Relaxed structures: I4/mmm Ca4As2O(001) on R-3m BaGeF6(10-10)

5 cells of Ca4As2O(001) on 2 of BaGeF6(10-10), with [120] along [1-213]; the film is strained by +1.5% and −1.5% in the plane and +0.2% along its normal. The learned potential PET-MAD placed the film on the substrate, for up to three pairs of terminations. DFT then relaxed up to 6 Å on each side of the interface, with the rest of the substrate held and the rest of the film rigid, and the same atoms of each slab alone.

The interface (30 As, 18 Ba, 60 Ca, 108 F, 18 Ge and 15 O atoms), relaxed in r2SCAN+rVV10:
249
Lattice="7.0581 7.2708 0 -7.0581 7.2708 0 0 0 56" pbc="T T F"
F -2.4 7.27 6.874
F 4.658 7.27 6.874
F -0.108 6.05 7.545
F -0.108 13.32 7.545
F -0.122 1.235 7.551
F -0.122 8.505 7.551
Ge -1.219 7.272 8.217
Ge 5.839 7.272 8.217
Ba -4.795 7.275 8.412
Ba 2.263 7.275 8.412
F 0.053 3.642 9.018
F -2.29 5.995 8.985
F 4.768 5.995 8.985
F -2.299 8.539 8.99
F 4.759 8.539 8.99
F 0.053 10.912 9.018
F 2.269 2.406 9.575
F 2.269 4.872 9.58
F 2.269 9.676 9.575
F 2.269 12.143 9.58
F -0.186 7.273 9.737
F 6.872 7.273 9.737
Ba -2.286 3.637 10.408
Ge 1.195 3.638 10.364
Ba -2.286 10.908 10.408
Ge 1.195 10.909 10.364
F -4.623 7.273 11.102
F 2.435 7.273 11.102
F 0.179 2.378 11.165
F 0.178 4.895 11.168
F 0.179 9.649 11.165
F 0.178 12.166 11.168
F 2.341 3.635 11.757
F -2.462 6.026 11.807
F 4.596 6.026 11.807
F -2.465 8.516 11.81
F 4.593 8.516 11.81
F 2.341 10.906 11.757
Ge -3.533 7.27 12.547
Ba -0.016 7.274 12.497
Ge 3.525 7.27 12.547
Ba 7.042 7.274 12.497
F -2.255 3.635 13.189
F -2.255 10.906 13.189
F -4.608 6.017 13.262
F 2.45 6.017 13.262
F -4.608 8.525 13.262
F 2.45 8.525 13.262
F -0.097 2.381 13.914
F -0.098 4.889 13.914
F -0.098 9.652 13.914
F -0.097 12.16 13.914
F -2.45 7.271 13.986
F 4.608 7.271 13.986
Ge -1.176 3.635 14.637
Ba 2.353 3.635 14.637
Ge -1.176 10.906 14.637
Ba 2.353 10.906 14.637
F -6.961 7.271 15.288
F 0.098 7.271 15.288
F -2.255 2.381 15.361
F -2.255 4.889 15.361
F -2.255 9.652 15.361
F -2.255 12.16 15.361
F -4.803 6.017 16.012
F 2.255 6.017 16.012
F -4.803 8.525 16.012
F 2.255 8.525 16.012
F -0.097 3.635 16.085
F -0.097 10.906 16.085
Ge -5.882 7.271 16.736
Ba -2.353 7.271 16.736
Ge 1.176 7.271 16.736
Ba 4.705 7.271 16.736
F 2.45 3.635 17.387
F 2.45 10.906 17.387
F 0.097 1.254 17.46
F 0.098 6.017 17.46
F 0.097 8.525 17.46
F 0.097 13.288 17.46
F -2.45 4.889 18.111
F 4.608 4.889 18.111
F -2.45 9.652 18.111
F 4.608 9.652 18.111
F -4.803 7.271 18.184
F 2.255 7.271 18.184
Ge -3.529 3.635 18.835
Ba 0 3.635 18.835
Ge 3.529 3.635 18.835
Ba 0 10.906 18.835
F -2.255 7.271 19.486
F 4.803 7.271 19.486
F -4.608 4.889 19.559
F 2.45 4.889 19.559
F -4.608 9.652 19.559
F 2.45 9.652 19.559
F -0.097 1.254 20.21
F -0.098 6.017 20.21
F -0.097 8.525 20.21
F -0.098 13.288 20.21
F -2.45 3.635 20.283
F -2.45 10.906 20.283
Ge -1.173 7.271 20.924
Ge 5.884 7.276 20.929
Ba -4.709 7.273 20.973
Ba 2.362 7.254 20.95
F -2.251 6.018 21.628
F 4.796 8.539 21.597
F 0.027 3.599 21.724
F 4.813 6.031 21.685
F -2.237 8.513 21.688
F 0.014 10.895 21.72
F 2.197 2.352 22.32
F 2.196 4.832 22.264
F 2.149 9.604 22.331
F 2.176 12.158 22.29
F -0.093 7.267 22.376
F 6.948 7.289 22.384
Ba -2.401 3.641 22.996
Ge 1.177 3.611 23.121
Ba -2.401 10.907 23.064
Ge 1.161 10.905 23.114
F 2.542 6.951 23.733
F -4.565 7.428 23.802
F 0.123 2.387 23.932
F 0.131 4.875 23.886
F 0.071 9.68 23.911
F 0.098 12.155 23.892
F 4.558 8.509 24.152
F -2.438 6.017 24.28
F 2.326 10.916 24.431
F 2.345 3.643 24.463
F 4.774 6.061 24.687
F -2.428 8.531 24.659
Ba 0.122 7.274 25.09
Ba -6.996 7.248 25.203
Ge -3.47 7.162 25.228
Ge 3.587 7.363 25.156
F 2.362 8.571 25.579
F -4.585 5.901 25.762
F 2.751 6.107 26.147
F -4.52 8.272 26.227
F -2.202 6.899 26.527
F 4.66 7.947 26.485
Ca 3.083 5.011 28.354
Ca 4.514 9.33 28.472
Ca -1.259 6.393 28.639
Ca -5.096 7.929 28.559
Ca 0.373 10.778 28.594
As 0.322 3.517 28.876
As 6.099 6.367 28.857
As 1.648 7.867 28.931
As -3.9 4.921 29.039
As -2.447 9.378 28.998
Ca -0.357 1.315 30.996
O 3.156 4.984 31.034
Ca 1.035 5.696 31.043
Ca 3.863 7.133 31.023
O -5.289 7.891 31.028
O 4.572 9.295 30.976
Ca -1.782 11.522 31.039
Ca 2.463 2.814 31.058
Ca -1.782 4.206 31.083
O -1.094 6.404 31.072
Ca -0.382 8.604 31.088
Ca 2.454 10.04 31.093
O 0.341 10.781 31.067
Ca 1.061 12.961 31.067
Ca -3.196 7.144 31.172
As 0.337 3.508 33.178
As -3.898 4.963 33.178
As 5.984 6.417 33.178
As 1.749 7.871 33.178
As -2.486 9.325 33.178
Ca 3.16 4.963 33.708
Ca -1.074 6.417 33.708
Ca -5.309 7.871 33.708
Ca 4.572 9.325 33.708
Ca 0.337 10.779 33.708
Ca 0.337 3.508 36.128
Ca -3.898 4.963 36.128
Ca 5.984 6.417 36.128
Ca 1.749 7.871 36.128
Ca -2.486 9.325 36.128
As 3.16 4.963 36.658
As -1.074 6.417 36.658
As -5.309 7.871 36.658
As 4.572 9.325 36.658
As 0.337 10.779 36.658
Ca -0.369 1.327 38.764
Ca 2.455 2.781 38.764
O 0.337 3.508 38.764
Ca -1.78 4.235 38.764
O -3.898 4.963 38.764
Ca 1.043 5.69 38.764
O 5.984 6.417 38.764
Ca -3.192 7.144 38.764
Ca 3.866 7.144 38.764
O 1.749 7.871 38.764
Ca -0.369 8.598 38.764
O -2.486 9.325 38.764
Ca 2.455 10.052 38.764
Ca -1.78 11.506 38.764
Ca 1.043 12.96 38.764
As 3.16 4.963 40.87
As -1.074 6.417 40.87
As -5.309 7.871 40.87
As 4.572 9.325 40.87
As 0.337 10.779 40.87
Ca 0.337 3.508 41.401
Ca -3.898 4.963 41.401
Ca 5.984 6.417 41.401
Ca 1.749 7.871 41.401
Ca -2.486 9.325 41.401
Ca 3.16 4.963 43.82
Ca -1.074 6.417 43.82
Ca -5.309 7.871 43.82
Ca 4.572 9.325 43.82
Ca 0.337 10.779 43.82
As 0.337 3.508 44.35
As -3.898 4.963 44.35
As 5.984 6.417 44.35
As 1.749 7.871 44.35
As -2.486 9.325 44.35
Ca -0.371 1.325 46.445
Ca 1.041 5.688 46.445
Ca -3.194 7.142 46.445
Ca 2.452 10.05 46.445
Ca -1.783 11.504 46.445
Ca 2.454 2.78 46.454
Ca -1.781 4.234 46.454
O 3.159 4.962 46.496
O -1.076 6.417 46.496
Ca 3.865 7.142 46.454
O -5.31 7.871 46.496
Ca -0.37 8.596 46.454
O 4.571 9.325 46.496
O 0.336 10.779 46.496
Ca 1.042 12.959 46.454
As 0.338 3.505 48.562
As -3.897 4.959 48.562
As 5.985 6.414 48.562
As 1.75 7.868 48.562
As -2.485 9.322 48.562
Ca 3.158 4.97 48.967
Ca -1.077 6.424 48.967
Ca -5.312 7.878 48.967
Ca 4.569 9.332 48.967
Ca 0.334 10.786 48.967

The strained slab of I4/mmm Ca4As2O(001) alone (30 As, 60 Ca and 15 O atoms), relaxed in r2SCAN+rVV10:
105
Lattice="7.0581 7.2708 0 -7.0581 7.2708 0 0 0 33.6" pbc="T T F"
Ca 3.177 4.944 6.592
Ca -1.061 6.398 6.593
Ca -5.295 7.849 6.593
Ca 4.588 9.304 6.591
Ca 0.351 10.757 6.593
As 0.355 3.479 6.997
As -3.88 4.933 6.998
As 6.001 6.386 6.997
As 1.766 7.841 6.997
As -2.467 9.295 6.998
Ca -0.352 1.299 9.115
Ca 2.471 2.754 9.104
Ca -1.764 4.208 9.104
O 3.178 4.936 9.053
Ca 1.06 5.662 9.115
O -1.057 6.39 9.053
Ca -3.175 7.117 9.115
Ca 3.882 7.117 9.105
O -5.293 7.843 9.052
Ca -0.35 8.57 9.106
O 4.589 9.297 9.054
Ca 2.472 10.025 9.116
O 0.354 10.751 9.057
Ca -1.764 11.479 9.117
Ca 1.06 12.932 9.105
As 0.355 3.481 11.221
As -3.88 4.935 11.221
As 6.002 6.39 11.221
As 1.767 7.844 11.221
As -2.468 9.298 11.221
Ca 3.178 4.936 11.751
Ca -1.056 6.39 11.751
Ca -5.291 7.844 11.751
Ca 4.59 9.298 11.751
Ca 0.355 10.752 11.751
Ca 0.355 3.481 14.171
Ca -3.88 4.935 14.171
Ca 6.002 6.39 14.171
Ca 1.767 7.844 14.171
Ca -2.468 9.298 14.171
As 3.178 4.936 14.701
As -1.056 6.39 14.701
As -5.291 7.844 14.701
As 4.59 9.298 14.701
As 0.355 10.752 14.701
Ca -0.351 1.3 16.807
Ca 2.473 2.754 16.807
O 0.355 3.481 16.807
Ca -1.762 4.208 16.807
O -3.88 4.935 16.807
Ca 1.061 5.663 16.807
O 6.002 6.39 16.807
Ca -3.174 7.117 16.807
Ca 3.884 7.117 16.807
O 1.767 7.844 16.807
Ca -0.35 8.571 16.807
O -2.468 9.298 16.807
Ca 2.473 10.025 16.807
Ca -1.762 11.479 16.807
Ca 1.061 12.933 16.807
As 3.178 4.936 18.913
As -1.056 6.39 18.913
As -5.291 7.844 18.913
As 4.59 9.298 18.913
As 0.355 10.752 18.913
Ca 0.355 3.481 19.443
Ca -3.88 4.935 19.443
Ca 6.002 6.39 19.443
Ca 1.767 7.844 19.443
Ca -2.468 9.298 19.443
Ca 3.178 4.936 21.863
Ca -1.056 6.39 21.863
Ca -5.291 7.844 21.863
Ca 4.59 9.298 21.863
Ca 0.355 10.752 21.863
As 0.355 3.481 22.393
As -3.88 4.935 22.393
As 6.002 6.39 22.393
As 1.767 7.844 22.393
As -2.468 9.298 22.393
Ca -0.353 1.298 24.487
Ca 2.472 2.752 24.496
Ca -1.763 4.207 24.496
O 3.177 4.935 24.539
Ca 1.059 5.66 24.487
O -1.058 6.389 24.539
Ca -3.176 7.115 24.487
Ca 3.883 7.115 24.496
O -5.292 7.844 24.539
Ca -0.352 8.569 24.496
O 4.589 9.298 24.539
Ca 2.47 10.023 24.487
O 0.354 10.752 24.539
Ca -1.764 11.477 24.487
Ca 1.06 12.932 24.496
As 0.356 3.478 26.604
As -3.879 4.932 26.604
As 6.003 6.386 26.604
As 1.768 7.841 26.604
As -2.467 9.295 26.604
Ca 3.176 4.943 27.009
Ca -1.059 6.397 27.009
Ca -5.294 7.851 27.009
Ca 4.587 9.305 27.009
Ca 0.353 10.759 27.009
